Relaxed structures from a DFT study of AlF2I adsorbed on Al/Co-terminated CoAl(110)

They can include metastable forms and reference structures, such as a clean host or a free molecule. Learned potentials proposed many of the starting structures, and made any amorphous part.

A slab (Al33Co32F2I), relaxed in rev-vdW-DF2 with the first 32 atoms held:
68
Lattice="9.8332 0 0 -3.2777 9.2708 0 0 0 22.5" pbc="T T F"
Al 0 0 6
Co 2.458 0 6
Al 4.917 0 6
Co 7.375 0 6
Co -0.819 2.318 6
Al 1.639 2.318 6
Co 4.097 2.318 6
Al 6.555 2.318 6
Al -1.639 4.635 6
Co 0.819 4.635 6
Al 3.278 4.635 6
Co 5.736 4.635 6
Co -2.458 6.953 6
Al 0 6.953 6
Co 2.458 6.953 6
Al 4.917 6.953 6
Co 0.819 1.159 8.007
Al 3.278 1.159 8.007
Co 5.736 1.159 8.007
Al 8.194 1.159 8.007
Al 0 3.477 8.007
Co 2.458 3.477 8.007
Al 4.917 3.477 8.007
Co 7.375 3.477 8.007
Co -0.819 5.794 8.007
Al 1.639 5.794 8.007
Co 4.097 5.794 8.007
Al 6.555 5.794 8.007
Al -1.639 8.112 8.007
Co 0.819 8.112 8.007
Al 3.278 8.112 8.007
Co 5.736 8.112 8.007
Al 0.012 0.009 10.003
Al 4.919 0.004 10.008
Al 1.641 2.322 10.011
Co 4.094 2.32 9.997
Al 6.553 2.315 10.008
Co 9.012 2.318 9.997
Co 0.821 4.634 9.992
Al 3.275 4.632 10.011
Co 5.74 4.64 10.025
Al 8.19 4.635 10.012
Al 4.912 6.939 10.003
Co -2.459 6.954 10.041
Al -0.001 6.957 10.012
Co 2.458 6.955 9.997
Co -0.823 9.266 10.025
Co 4.1 9.269 9.988
Co 0.82 1.179 11.919
Co 5.739 1.157 11.927
Co 2.449 3.483 11.939
Co 7.367 3.46 11.927
Co -0.825 5.798 11.909
Co 4.078 5.787 11.919
Co 0.832 8.125 11.927
Co 5.73 8.116 11.898
Al 3.285 1.17 12.137
Al -0.012 3.483 12.133
Al 4.909 3.466 12.137
Al 1.628 5.803 12.133
Al 8.192 1.131 12.156
Al 3.303 8.123 12.156
Al 6.551 5.773 12.337
Al -1.62 8.123 12.337
Al 6.112 7.846 14.188
F 6.363 6.051 14.257
F -1.945 8.208 14.258
I 4.838 8.748 16.137

A slab (Al33Co32F2I), relaxed in rev-vdW-DF2 with the first 32 atoms held:
68
Lattice="9.8332 0 0 -3.2777 9.2708 0 0 0 22.5" pbc="T T F"
Al 0 0 6
Co 2.458 0 6
Al 4.917 0 6
Co 7.375 0 6
Co -0.819 2.318 6
Al 1.639 2.318 6
Co 4.097 2.318 6
Al 6.555 2.318 6
Al -1.639 4.635 6
Co 0.819 4.635 6
Al 3.278 4.635 6
Co 5.736 4.635 6
Co -2.458 6.953 6
Al 0 6.953 6
Co 2.458 6.953 6
Al 4.917 6.953 6
Co 0.819 1.159 8.007
Al 3.278 1.159 8.007
Co 5.736 1.159 8.007
Al 8.194 1.159 8.007
Al 0 3.477 8.007
Co 2.458 3.477 8.007
Al 4.917 3.477 8.007
Co 7.375 3.477 8.007
Co -0.819 5.794 8.007
Al 1.639 5.794 8.007
Co 4.097 5.794 8.007
Al 6.555 5.794 8.007
Al -1.639 8.112 8.007
Co 0.819 8.112 8.007
Al 3.278 8.112 8.007
Co 5.736 8.112 8.007
Al 9.821 0.01 9.995
Al 1.633 2.323 10.002
Co 4.102 2.31 9.987
Al 6.559 2.32 10.008
Co 9.005 2.325 10
Al -1.638 4.64 10.039
Co 0.807 4.647 9.999
Al 3.283 4.625 9.996
Co 5.744 4.628 9.996
Co -2.442 6.948 9.995
Al 4.922 6.949 10.006
Al 0.009 6.962 10.038
Co 2.461 6.965 10.028
Co -0.815 9.268 10.001
Al 1.633 9.256 10.049
Co 4.08 9.264 10.013
Co 0.796 1.177 11.922
Co 2.451 3.474 11.912
Co 7.357 3.463 11.949
Co 4.117 5.758 11.91
Co 5.75 8.116 11.897
Co 5.723 1.169 11.954
Co -0.792 5.834 12.004
Al 8.169 1.143 12.143
Al 3.249 1.189 12.089
Al -0.002 3.482 12.122
Al 1.705 5.753 12.079
Al 6.555 5.801 12.112
Co 0.801 8.11 12.074
Al -1.699 8.17 12.08
Al 4.898 3.447 12.162
Al 3.355 8.056 12.282
Al 5.289 0.349 14.037
I -0.09 6.893 14.255
F 3.194 8.296 14.255
F 4.642 0.758 15.513

A slab (Al33Co32F2I), relaxed in rev-vdW-DF2 with the first 32 atoms held:
68
Lattice="9.8332 0 0 -3.2777 9.2708 0 0 0 22.5" pbc="T T F"
Al 0 0 6
Co 2.458 0 6
Al 4.917 0 6
Co 7.375 0 6
Co -0.819 2.318 6
Al 1.639 2.318 6
Co 4.097 2.318 6
Al 6.555 2.318 6
Al -1.639 4.635 6
Co 0.819 4.635 6
Al 3.278 4.635 6
Co 5.736 4.635 6
Co -2.458 6.953 6
Al 0 6.953 6
Co 2.458 6.953 6
Al 4.917 6.953 6
Co 0.819 1.159 8.007
Al 3.278 1.159 8.007
Co 5.736 1.159 8.007
Al 8.194 1.159 8.007
Al 0 3.477 8.007
Co 2.458 3.477 8.007
Al 4.917 3.477 8.007
Co 7.375 3.477 8.007
Co -0.819 5.794 8.007
Al 1.639 5.794 8.007
Co 4.097 5.794 8.007
Al 6.555 5.794 8.007
Al -1.639 8.112 8.007
Co 0.819 8.112 8.007
Al 3.278 8.112 8.007
Co 5.736 8.112 8.007
Al 0.002 0.004 10.01
Co 2.458 0 10.001
Co -0.815 2.32 9.998
Al 1.638 2.312 10.013
Co 4.104 2.324 10.015
Al 6.559 2.317 10.022
Al -1.639 4.641 9.998
Co 0.816 4.63 9.981
Al 3.285 4.639 10.031
Co 5.719 4.632 10.038
Co 2.465 6.947 10.004
Al 4.917 6.948 10.041
Al -0.006 6.955 10.015
Co 7.37 6.96 9.996
Al 1.636 9.269 9.995
Co 4.106 9.267 9.988
Co 5.735 1.111 11.909
Co 0.814 1.153 11.939
Co 2.471 3.503 11.947
Co 7.418 3.502 11.918
Co -0.842 5.78 11.927
Co 0.838 8.127 11.927
Co 5.758 8.142 11.938
Co 4.094 5.773 12.021
Al 3.268 1.181 12.144
Al 8.187 1.179 12.136
Al 1.579 5.789 12.073
Al 6.561 5.806 12.122
Al -1.615 8.11 12.143
Al 3.289 8.114 12.107
Al 0.04 3.481 12.178
Al 4.986 3.394 12.308
F 4.751 3.436 14.216
Al 3.088 4.163 14.161
F 3.65 5.826 14.182
I 1.686 3.594 16.156

A slab (Al33Co32F2I), relaxed in rev-vdW-DF2 with the first 32 atoms held:
68
Lattice="9.8332 0 0 -3.2777 9.2708 0 0 0 22.5" pbc="T T F"
Al 0 0 6
Co 2.458 0 6
Al 4.917 0 6
Co 7.375 0 6
Co -0.819 2.318 6
Al 1.639 2.318 6
Co 4.097 2.318 6
Al 6.555 2.318 6
Al -1.639 4.635 6
Co 0.819 4.635 6
Al 3.278 4.635 6
Co 5.736 4.635 6
Co -2.458 6.953 6
Al 0 6.953 6
Co 2.458 6.953 6
Al 4.917 6.953 6
Co 0.819 1.159 8.007
Al 3.278 1.159 8.007
Co 5.736 1.159 8.007
Al 8.194 1.159 8.007
Al 0 3.477 8.007
Co 2.458 3.477 8.007
Al 4.917 3.477 8.007
Co 7.375 3.477 8.007
Co -0.819 5.794 8.007
Al 1.639 5.794 8.007
Co 4.097 5.794 8.007
Al 6.555 5.794 8.007
Al -1.639 8.112 8.007
Co 0.819 8.112 8.007
Al 3.278 8.112 8.007
Co 5.736 8.112 8.007
Co 7.375 0.018 10.012
Al 1.651 2.316 9.996
Co 4.106 2.316 9.987
Al 6.567 2.328 10.049
Co 9.004 2.312 10.027
Co 0.804 4.643 9.999
Al 3.271 4.639 10.002
Co 5.741 4.633 10.001
Al 8.189 4.624 10.039
Co -2.448 6.939 9.995
Al -0.004 6.951 10.039
Co 2.449 6.959 10
Al 4.904 6.961 9.995
Al -3.272 9.267 10.005
Co -0.81 9.266 9.996
Al 1.637 9.267 10.008
Co 0.86 1.152 11.91
Co 2.459 3.485 11.912
Co 4.072 5.81 11.921
Co 0.827 8.134 11.949
Co 5.738 8.098 11.897
Co 5.722 1.167 11.954
Co -0.847 5.754 12.004
Al 0.062 3.427 12.077
Al 4.88 3.494 12.089
Co 7.372 3.494 12.077
Al 1.634 5.794 12.123
Al 6.48 5.832 12.08
Al -1.645 8.109 12.112
Al 3.285 8.141 12.143
Al 3.299 1.186 12.163
Al 8.274 1.105 12.28
Al 6.355 1.858 14.034
F 7.994 1.178 14.256
I -1.617 4.745 14.256
F 5.741 2.333 15.504

A slab (Al33Co32F2I), relaxed in rev-vdW-DF2 with the first 32 atoms held:
68
Lattice="9.8332 0 0 -3.2777 9.2708 0 0 0 22.5" pbc="T T F"
Al 0 0 6
Co 2.458 0 6
Al 4.917 0 6
Co 7.375 0 6
Co -0.819 2.318 6
Al 1.639 2.318 6
Co 4.097 2.318 6
Al 6.555 2.318 6
Al -1.639 4.635 6
Co 0.819 4.635 6
Al 3.278 4.635 6
Co 5.736 4.635 6
Co -2.458 6.953 6
Al 0 6.953 6
Co 2.458 6.953 6
Al 4.917 6.953 6
Co 0.819 1.159 8.007
Al 3.278 1.159 8.007
Co 5.736 1.159 8.007
Al 8.194 1.159 8.007
Al 0 3.477 8.007
Co 2.458 3.477 8.007
Al 4.917 3.477 8.007
Co 7.375 3.477 8.007
Co -0.819 5.794 8.007
Al 1.639 5.794 8.007
Co 4.097 5.794 8.007
Al 6.555 5.794 8.007
Al -1.639 8.112 8.007
Co 0.819 8.112 8.007
Al 3.278 8.112 8.007
Co 5.736 8.112 8.007
Al 0.012 0.011 10.049
Co -0.815 2.315 10.001
Al 1.633 2.307 10.039
Co 4.081 2.325 9.999
Al 6.548 2.322 10.002
Co 0.83 4.622 9.995
Al 3.274 4.633 10.039
Co 5.726 4.641 10
Al 8.181 4.644 9.995
Al 0.005 6.949 10.005
Co 2.468 6.949 9.996
Al 4.915 6.95 10.007
Co -2.458 6.971 10.012
Co -0.83 9.265 10.028
Al 1.651 9.27 9.996
Co 4.106 9.269 9.987
Co 5.735 1.169 11.912
Co 7.348 3.493 11.922
Co -0.818 5.782 11.897
Co 4.104 5.818 11.948
Co 0.858 8.106 11.91
Co 2.426 3.44 12.004
Co 5.721 8.121 11.954
Al 3.339 1.111 12.079
Co 0.812 1.179 12.077
Al 8.155 1.176 12.089
Al -0.076 3.515 12.079
Al 4.909 3.478 12.122
Al 1.632 5.794 12.113
Al 6.562 5.824 12.143
Al 3.297 8.141 12.162
Al -1.562 8.059 12.282
Al 6.349 8.803 14.037
I 1.685 2.412 14.256
F -1.841 8.134 14.258
F 5.739 9.267 15.513

A slab (Al33Co32F2I), relaxed in rev-vdW-DF2 with the first 32 atoms held:
68
Lattice="9.8332 0 0 -3.2777 9.2708 0 0 0 22.5" pbc="T T F"
Al 0 0 6
Co 2.458 0 6
Al 4.917 0 6
Co 7.375 0 6
Co -0.819 2.318 6
Al 1.639 2.318 6
Co 4.097 2.318 6
Al 6.555 2.318 6
Al -1.639 4.635 6
Co 0.819 4.635 6
Al 3.278 4.635 6
Co 5.736 4.635 6
Co -2.458 6.953 6
Al 0 6.953 6
Co 2.458 6.953 6
Al 4.917 6.953 6
Co 0.819 1.159 8.007
Al 3.278 1.159 8.007
Co 5.736 1.159 8.007
Al 8.194 1.159 8.007
Al 0 3.477 8.007
Co 2.458 3.477 8.007
Al 4.917 3.477 8.007
Co 7.375 3.477 8.007
Co -0.819 5.794 8.007
Al 1.639 5.794 8.007
Co 4.097 5.794 8.007
Al 6.555 5.794 8.007
Al -1.639 8.112 8.007
Co 0.819 8.112 8.007
Al 3.278 8.112 8.007
Co 5.736 8.112 8.007
Al 0.004 0.002 10.038
Co 2.448 0.013 9.994
Co -0.804 2.31 9.999
Al 1.644 2.328 10.038
Co 4.093 2.32 10.001
Al 6.563 2.313 10.002
Co 0.83 4.641 10.028
Al 3.266 4.625 10.049
Co 5.727 4.637 9.987
Al 8.182 4.636 9.996
Co 2.458 6.935 10.012
Al -0.005 6.957 10.006
Al 4.918 6.957 10.007
Co 7.366 6.957 9.996
Al 1.652 9.263 9.995
Co 4.107 9.265 10
Co 5.762 1.141 11.921
Co 7.376 3.467 11.912
Co -0.859 5.799 11.91
Co 0.819 8.125 11.898
Co 5.729 8.089 11.949
Co 0.85 1.194 12.003
Co 4.112 5.785 11.953
Al 3.353 1.12 12.079
Al 8.201 1.158 12.121
Al -0.061 3.524 12.079
Co 2.464 3.455 12.075
Al 4.955 3.458 12.088
Al -1.631 8.112 12.113
Al 3.272 8.082 12.144
Al 6.535 5.766 12.162
Al 1.561 5.846 12.283
Al 3.483 5.095 14.035
I 1.595 2.219 14.254
F 1.84 5.769 14.254
F 4.084 4.619 15.511
